Relaxed structures from a DFT study of CH3NHCH adsorbed on Si-terminated CoSi2(111)

They can include metastable forms and reference structures, such as a clean host or a free molecule. Learned potentials proposed many of the starting structures, and made any amorphous part.

A slab (C2Co36H5NSi72), relaxed in rev-vdW-DF2 with the first 54 atoms held:
116
Lattice="11.3475 0 0 -5.6737 9.8272 0 0 0 27.5" pbc="T T F"
Si 0 2.184 6
Si 3.783 2.184 6
Si 7.565 2.184 6
Si -1.891 5.46 6
Si 1.891 5.46 6
Si 5.674 5.46 6
Si -3.782 8.735 6
Si 0 8.735 6
Si 3.783 8.735 6
Co 1.891 1.092 6.772
Co 5.674 1.092 6.772
Co 9.456 1.092 6.772
Co 0 4.368 6.772
Co 3.783 4.368 6.772
Co 7.565 4.368 6.772
Co -1.891 7.643 6.772
Co 1.891 7.643 6.772
Co 5.674 7.643 6.772
Si 0 0 7.544
Si 3.783 0 7.544
Si 7.565 0 7.544
Si -1.891 3.276 7.544
Si 1.891 3.276 7.544
Si 5.674 3.276 7.544
Si -3.783 6.552 7.544
Si 0 6.552 7.544
Si 3.783 6.552 7.544
Si 1.891 1.092 9.088
Si 5.674 1.092 9.088
Si 9.456 1.092 9.088
Si 0 4.368 9.088
Si 3.783 4.368 9.088
Si 7.565 4.368 9.088
Si -1.891 7.643 9.088
Si 1.891 7.643 9.088
Si 5.674 7.643 9.088
Co 0 0 9.861
Co 3.783 0 9.861
Co 7.565 0 9.861
Co -1.891 3.276 9.861
Co 1.891 3.276 9.861
Co 5.674 3.276 9.861
Co -3.783 6.552 9.861
Co 0 6.552 9.861
Co 3.783 6.552 9.861
Si 0 2.184 10.633
Si 3.783 2.184 10.633
Si 7.565 2.184 10.633
Si -1.891 5.46 10.633
Si 1.891 5.46 10.633
Si 5.674 5.46 10.633
Si -3.782 8.735 10.633
Si 0 8.735 10.633
Si 3.783 8.735 10.633
Si -1.864 3.259 12.193
Si 1.919 3.263 12.186
Si 5.703 3.262 12.181
Si -3.737 6.524 12.195
Si 0.022 6.535 12.194
Si 3.817 6.528 12.194
Si -5.639 9.81 12.191
Si -1.86 9.816 12.192
Si 1.918 9.812 12.195
Co 0.025 2.172 12.939
Co 3.81 2.171 12.942
Co 7.586 2.172 12.942
Co 1.904 5.449 12.932
Co 5.72 5.444 12.939
Co -3.75 8.712 12.933
Co 0.023 8.721 12.941
Co 3.811 8.72 12.934
Co -1.853 5.432 12.957
Si 1.918 1.08 13.69
Si 5.693 1.083 13.708
Si 9.477 1.082 13.705
Si 0.035 4.347 13.748
Si 7.591 4.349 13.731
Si 3.805 4.363 13.687
Si -1.867 7.623 13.718
Si 1.91 7.633 13.709
Si 5.7 7.628 13.709
Si 3.805 2.218 15.25
Si 7.604 2.157 15.25
Si 1.912 5.462 15.248
Si -3.752 8.711 15.247
Si 3.804 8.743 15.242
Si 0.011 2.164 15.252
Si -1.857 5.409 15.278
Si 5.72 5.439 15.254
Si 0.011 8.739 15.256
Co 1.91 1.071 15.974
Co 5.679 1.11 16.012
Co 9.477 1.08 16.015
Co 3.792 4.456 16.001
Co -1.864 7.605 16.021
Co 1.892 7.648 16.018
Co 5.703 7.634 16.016
Co 0.072 4.335 16.084
Co 7.564 4.325 16.051
Si 3.789 6.629 16.637
Si 7.564 0.002 16.684
Si 1.959 3.218 16.744
Si -1.863 3.268 16.716
Si -3.765 6.536 16.687
Si 0.015 6.542 16.71
Si -5.645 9.821 16.685
Si -1.882 9.8 16.657
Si 5.678 3.233 16.841
C 4.275 3.966 17.882
N 3.113 3.171 18.396
H 3.369 2.177 18.515
H 4.549 4.743 18.61
H 2.164 4.719 19.454
C 2.517 3.696 19.642
H 1.662 3.067 19.923
H 3.263 3.704 20.45

A slab (C2Co36H5NSi72), relaxed in rev-vdW-DF2 with the first 54 atoms held:
116
Lattice="11.3475 0 0 -5.6737 9.8272 0 0 0 27.5" pbc="T T F"
Si 0 2.184 6
Si 3.783 2.184 6
Si 7.565 2.184 6
Si -1.891 5.46 6
Si 1.891 5.46 6
Si 5.674 5.46 6
Si -3.782 8.735 6
Si 0 8.735 6
Si 3.783 8.735 6
Co 1.891 1.092 6.772
Co 5.674 1.092 6.772
Co 9.456 1.092 6.772
Co 0 4.368 6.772
Co 3.783 4.368 6.772
Co 7.565 4.368 6.772
Co -1.891 7.643 6.772
Co 1.891 7.643 6.772
Co 5.674 7.643 6.772
Si 0 0 7.544
Si 3.783 0 7.544
Si 7.565 0 7.544
Si -1.891 3.276 7.544
Si 1.891 3.276 7.544
Si 5.674 3.276 7.544
Si -3.783 6.552 7.544
Si 0 6.552 7.544
Si 3.783 6.552 7.544
Si 1.891 1.092 9.088
Si 5.674 1.092 9.088
Si 9.456 1.092 9.088
Si 0 4.368 9.088
Si 3.783 4.368 9.088
Si 7.565 4.368 9.088
Si -1.891 7.643 9.088
Si 1.891 7.643 9.088
Si 5.674 7.643 9.088
Co 0 0 9.861
Co 3.783 0 9.861
Co 7.565 0 9.861
Co -1.891 3.276 9.861
Co 1.891 3.276 9.861
Co 5.674 3.276 9.861
Co -3.783 6.552 9.861
Co 0 6.552 9.861
Co 3.783 6.552 9.861
Si 0 2.184 10.633
Si 3.783 2.184 10.633
Si 7.565 2.184 10.633
Si -1.891 5.46 10.633
Si 1.891 5.46 10.633
Si 5.674 5.46 10.633
Si -3.782 8.735 10.633
Si 0 8.735 10.633
Si 3.783 8.735 10.633
Si -1.862 3.258 12.19
Si 1.92 3.262 12.177
Si 5.699 3.26 12.194
Si -3.753 6.531 12.189
Si 0.038 6.535 12.193
Si 3.812 6.531 12.194
Si -5.643 9.808 12.19
Si -1.857 9.818 12.195
Si 1.923 9.811 12.19
Co 0.025 2.165 12.94
Co 7.588 2.169 12.942
Co -1.864 5.447 12.927
Co 5.702 5.444 12.936
Co -3.751 8.714 12.926
Co 0.033 8.724 12.946
Co 3.809 8.719 12.941
Co 3.806 2.178 12.957
Co 1.923 5.443 12.953
Si 1.913 1.076 13.69
Si 5.694 1.083 13.716
Si 9.473 1.077 13.706
Si 0.022 4.353 13.694
Si 3.808 4.36 13.73
Si 7.589 4.356 13.709
Si -1.866 7.631 13.706
Si 1.916 7.629 13.718
Si 5.698 7.632 13.707
Si -0.01 2.156 15.245
Si -1.868 5.451 15.238
Si 5.703 5.451 15.248
Si -3.754 8.715 15.234
Si 3.793 2.19 15.279
Si 7.589 2.176 15.257
Si 1.917 5.437 15.27
Si 0.028 8.725 15.264
Si 3.809 8.723 15.256
Co 1.902 1.067 15.976
Co 5.686 1.09 16.025
Co 9.464 1.076 16.017
Co 0.014 4.351 15.985
Co 7.598 4.368 16.013
Co -1.869 7.63 16.009
Co 1.914 7.627 16.029
Co 5.713 7.637 16.011
Co 3.825 4.38 16.051
Si 1.865 3.227 16.669
Si -1.875 3.271 16.683
Si 5.724 3.281 16.669
Si -3.756 6.547 16.696
Si 0.005 6.537 16.676
Si 3.827 6.58 16.664
Si -5.66 9.816 16.672
Si -1.884 9.809 16.66
Si 1.901 9.817 16.696
C 2.652 3.676 18.281
H 3.481 3.082 18.684
H 1.394 5.174 18.743
N 2.179 4.617 19.105
H 3.636 6.017 19.703
C 2.98 5.239 20.143
H 3.61 4.481 20.625
H 2.327 5.704 20.892

A slab (C2Co36H5NSi72), relaxed in rev-vdW-DF2 with the first 54 atoms held:
116
Lattice="11.3475 0 0 -5.6737 9.8272 0 0 0 27.5" pbc="T T F"
Si 0 2.184 6
Si 3.783 2.184 6
Si 7.565 2.184 6
Si -1.891 5.46 6
Si 1.891 5.46 6
Si 5.674 5.46 6
Si -3.782 8.735 6
Si 0 8.735 6
Si 3.783 8.735 6
Co 1.891 1.092 6.772
Co 5.674 1.092 6.772
Co 9.456 1.092 6.772
Co 0 4.368 6.772
Co 3.783 4.368 6.772
Co 7.565 4.368 6.772
Co -1.891 7.643 6.772
Co 1.891 7.643 6.772
Co 5.674 7.643 6.772
Si 0 0 7.544
Si 3.783 0 7.544
Si 7.565 0 7.544
Si -1.891 3.276 7.544
Si 1.891 3.276 7.544
Si 5.674 3.276 7.544
Si -3.783 6.552 7.544
Si 0 6.552 7.544
Si 3.783 6.552 7.544
Si 1.891 1.092 9.088
Si 5.674 1.092 9.088
Si 9.456 1.092 9.088
Si 0 4.368 9.088
Si 3.783 4.368 9.088
Si 7.565 4.368 9.088
Si -1.891 7.643 9.088
Si 1.891 7.643 9.088
Si 5.674 7.643 9.088
Co 0 0 9.861
Co 3.783 0 9.861
Co 7.565 0 9.861
Co -1.891 3.276 9.861
Co 1.891 3.276 9.861
Co 5.674 3.276 9.861
Co -3.783 6.552 9.861
Co 0 6.552 9.861
Co 3.783 6.552 9.861
Si 0 2.184 10.633
Si 3.783 2.184 10.633
Si 7.565 2.184 10.633
Si -1.891 5.46 10.633
Si 1.891 5.46 10.633
Si 5.674 5.46 10.633
Si -3.782 8.735 10.633
Si 0 8.735 10.633
Si 3.783 8.735 10.633
Si -1.86 3.262 12.182
Si 1.926 3.263 12.187
Si 5.712 3.257 12.193
Si -3.763 6.528 12.193
Si 0.031 6.529 12.193
Si 3.828 6.531 12.195
Si -5.64 9.814 12.194
Si -1.859 9.811 12.192
Si 1.928 9.808 12.193
Co 0.028 2.171 12.944
Co 3.816 2.172 12.936
Co 7.601 2.168 12.945
Co -1.881 5.446 12.937
Co 1.938 5.45 12.927
Co -3.754 8.716 12.932
Co 0.03 8.719 12.937
Co 3.817 8.716 12.939
Co 5.699 5.43 12.957
Si 1.912 1.081 13.694
Si 5.697 1.081 13.708
Si 9.484 1.078 13.706
Si 3.797 4.347 13.743
Si 7.589 4.345 13.734
Si 0.027 4.364 13.678
Si -1.871 7.628 13.709
Si 1.92 7.631 13.714
Si 5.699 7.622 13.716
Si -1.895 5.446 15.25
Si 1.923 5.455 15.245
Si -3.76 8.716 15.246
Si 0.03 8.742 15.243
Si 0.02 2.224 15.259
Si 3.818 2.16 15.251
Si 7.572 2.153 15.253
Si 5.696 5.401 15.281
Si 3.819 8.731 15.254
Co 1.907 1.08 15.985
Co 5.695 1.076 16.018
Co 9.492 1.101 16.008
Co 0.03 4.471 15.979
Co -1.878 7.637 16.017
Co 1.937 7.641 16.027
Co 5.698 7.6 16.019
Co 3.761 4.329 16.075
Co 7.626 4.314 16.058
Si 0.027 6.631 16.638
Si -5.646 9.795 16.637
Si 1.854 3.219 16.744
Si 5.683 3.266 16.718
Si -3.762 6.53 16.694
Si 3.807 6.532 16.701
Si -1.893 9.821 16.69
Si 1.924 9.825 16.687
Si -1.822 3.221 16.85
C -0.47 4.07 17.878
N 0.788 3.471 18.444
H -0.86 4.841 18.564
H 1.297 4.247 18.892
H 0.098 1.552 18.974
C 0.628 2.387 19.447
H 1.622 2.051 19.773
H 0.044 2.756 20.303

A slab (C2Co36H5NSi72), relaxed in rev-vdW-DF2 with the first 54 atoms held:
116
Lattice="11.3475 0 0 -5.6737 9.8272 0 0 0 27.5" pbc="T T F"
Si 0 2.184 6
Si 3.783 2.184 6
Si 7.565 2.184 6
Si -1.891 5.46 6
Si 1.891 5.46 6
Si 5.674 5.46 6
Si -3.782 8.735 6
Si 0 8.735 6
Si 3.783 8.735 6
Co 1.891 1.092 6.772
Co 5.674 1.092 6.772
Co 9.456 1.092 6.772
Co 0 4.368 6.772
Co 3.783 4.368 6.772
Co 7.565 4.368 6.772
Co -1.891 7.643 6.772
Co 1.891 7.643 6.772
Co 5.674 7.643 6.772
Si 0 0 7.544
Si 3.783 0 7.544
Si 7.565 0 7.544
Si -1.891 3.276 7.544
Si 1.891 3.276 7.544
Si 5.674 3.276 7.544
Si -3.783 6.552 7.544
Si 0 6.552 7.544
Si 3.783 6.552 7.544
Si 1.891 1.092 9.088
Si 5.674 1.092 9.088
Si 9.456 1.092 9.088
Si 0 4.368 9.088
Si 3.783 4.368 9.088
Si 7.565 4.368 9.088
Si -1.891 7.643 9.088
Si 1.891 7.643 9.088
Si 5.674 7.643 9.088
Co 0 0 9.861
Co 3.783 0 9.861
Co 7.565 0 9.861
Co -1.891 3.276 9.861
Co 1.891 3.276 9.861
Co 5.674 3.276 9.861
Co -3.783 6.552 9.861
Co 0 6.552 9.861
Co 3.783 6.552 9.861
Si 0 2.184 10.633
Si 3.783 2.184 10.633
Si 7.565 2.184 10.633
Si -1.891 5.46 10.633
Si 1.891 5.46 10.633
Si 5.674 5.46 10.633
Si -3.782 8.735 10.633
Si 0 8.735 10.633
Si 3.783 8.735 10.633
Si -1.862 3.255 12.189
Si 1.929 3.259 12.193
Si 5.704 3.255 12.194
Si -3.751 6.532 12.19
Si 0.034 6.542 12.195
Si 3.814 6.535 12.19
Si -5.644 9.809 12.19
Si -1.863 9.813 12.177
Si 1.917 9.811 12.194
Co 0.027 2.171 12.927
Co 7.594 2.168 12.936
Co -1.86 5.438 12.926
Co 1.924 5.448 12.946
Co 5.701 5.443 12.941
Co -3.758 8.716 12.94
Co 3.806 8.72 12.942
Co 3.815 2.167 12.953
Co 0.024 8.729 12.957
Si 1.914 1.077 13.694
Si 5.7 1.084 13.73
Si 9.48 1.08 13.709
Si 0.026 4.355 13.706
Si 3.808 4.353 13.718
Si 7.59 4.355 13.707
Si -1.87 7.628 13.69
Si 1.912 7.634 13.716
Si 5.691 7.629 13.706
Si 0.024 2.175 15.238
Si 7.595 2.175 15.248
Si -1.862 5.439 15.234
Si -3.792 8.707 15.246
Si 3.809 2.16 15.27
Si 1.919 5.448 15.264
Si 5.701 5.447 15.256
Si 0.011 8.741 15.28
Si 3.807 8.727 15.257
Co 1.906 1.074 15.985
Co 9.489 1.091 16.013
Co 0.023 4.354 16.009
Co 3.806 4.35 16.029
Co 7.605 4.36 16.012
Co -1.879 7.618 15.976
Co 1.904 7.641 16.025
Co 5.682 7.626 16.017
Co 5.717 1.104 16.051
Si 7.616 0.004 16.669
Si -1.864 3.27 16.697
Si 1.897 3.26 16.675
Si 5.719 3.304 16.664
Si -3.768 6.54 16.673
Si 0.008 6.533 16.66
Si 3.793 6.54 16.696
Si -5.657 9.822 16.683
Si -1.916 9.777 16.668
C 4.537 0.403 18.284
H 3.27 1.898 18.734
H -0.307 9.642 18.691
N 4.057 1.347 19.102
H 5.505 2.753 19.703
C 4.85 1.974 20.141
H 5.48 1.219 20.628
H 4.192 2.438 20.886

A slab (C2Co36H5NSi72), relaxed in rev-vdW-DF2 with the first 54 atoms held:
116
Lattice="11.3475 0 0 -5.6737 9.8272 0 0 0 27.5" pbc="T T F"
Si 0 2.184 6
Si 3.783 2.184 6
Si 7.565 2.184 6
Si -1.891 5.46 6
Si 1.891 5.46 6
Si 5.674 5.46 6
Si -3.782 8.735 6
Si 0 8.735 6
Si 3.783 8.735 6
Co 1.891 1.092 6.772
Co 5.674 1.092 6.772
Co 9.456 1.092 6.772
Co 0 4.368 6.772
Co 3.783 4.368 6.772
Co 7.565 4.368 6.772
Co -1.891 7.643 6.772
Co 1.891 7.643 6.772
Co 5.674 7.643 6.772
Si 0 0 7.544
Si 3.783 0 7.544
Si 7.565 0 7.544
Si -1.891 3.276 7.544
Si 1.891 3.276 7.544
Si 5.674 3.276 7.544
Si -3.783 6.552 7.544
Si 0 6.552 7.544
Si 3.783 6.552 7.544
Si 1.891 1.092 9.088
Si 5.674 1.092 9.088
Si 9.456 1.092 9.088
Si 0 4.368 9.088
Si 3.783 4.368 9.088
Si 7.565 4.368 9.088
Si -1.891 7.643 9.088
Si 1.891 7.643 9.088
Si 5.674 7.643 9.088
Co 0 0 9.861
Co 3.783 0 9.861
Co 7.565 0 9.861
Co -1.891 3.276 9.861
Co 1.891 3.276 9.861
Co 5.674 3.276 9.861
Co -3.783 6.552 9.861
Co 0 6.552 9.861
Co 3.783 6.552 9.861
Si 0 2.184 10.633
Si 3.783 2.184 10.633
Si 7.565 2.184 10.633
Si -1.891 5.46 10.633
Si 1.891 5.46 10.633
Si 5.674 5.46 10.633
Si -3.782 8.735 10.633
Si 0 8.735 10.633
Si 3.783 8.735 10.633
Si -1.86 3.259 12.19
Si 1.924 3.26 12.191
Si 5.704 3.262 12.189
Si -3.755 6.536 12.194
Si 0.031 6.533 12.19
Si 3.816 6.539 12.194
Si -5.643 9.81 12.177
Si -1.864 9.804 12.194
Si 1.927 9.802 12.194
Co 0.03 2.172 12.94
Co 3.815 2.168 12.927
Co 7.588 2.167 12.925
Co -1.864 5.445 12.94
Co 1.921 5.447 12.943
Co 5.701 5.444 12.936
Co 0.029 8.713 12.946
Co -3.76 8.716 12.952
Co 3.818 8.718 12.959
Si 1.914 1.08 13.695
Si 5.696 1.076 13.705
Si 9.479 1.083 13.689
Si 0.023 4.361 13.706
Si 3.806 4.353 13.71
Si 7.587 4.353 13.705
Si -1.871 7.629 13.716
Si 1.917 7.63 13.719
Si 5.699 7.626 13.73
Si 0.022 2.207 15.246
Si 3.807 2.168 15.235
Si 7.576 2.171 15.235
Si 5.694 5.44 15.248
Si -1.871 5.444 15.254
Si 1.916 5.443 15.26
Si -3.773 8.724 15.27
Si 0.022 8.717 15.264
Si 3.824 8.724 15.28
Co 1.909 1.089 15.986
Co 5.691 1.081 16.009
Co 9.468 1.095 15.975
Co 3.806 4.339 16.016
Co 7.579 4.34 16.009
Co 0.021 4.37 16.017
Co -1.878 7.634 16.026
Co 1.923 7.634 16.03
Co 5.7 7.601 16.052
Si 0.005 0.048 16.667
Si 3.796 0.005 16.67
Si 7.574 0.003 16.665
Si -1.878 3.272 16.673
Si 1.908 3.264 16.682
Si 5.687 3.256 16.696
Si -3.75 6.5 16.665
Si 0.014 6.549 16.698
Si 3.792 6.506 16.67
C 5.671 8.975 18.283
H 4.743 8.553 18.685
H -3.752 9.325 18.745
N -4.625 8.92 19.108
H 7.219 6.968 19.726
C -4.485 7.926 20.154
H 5.889 7.755 20.632
H -3.764 8.272 20.905
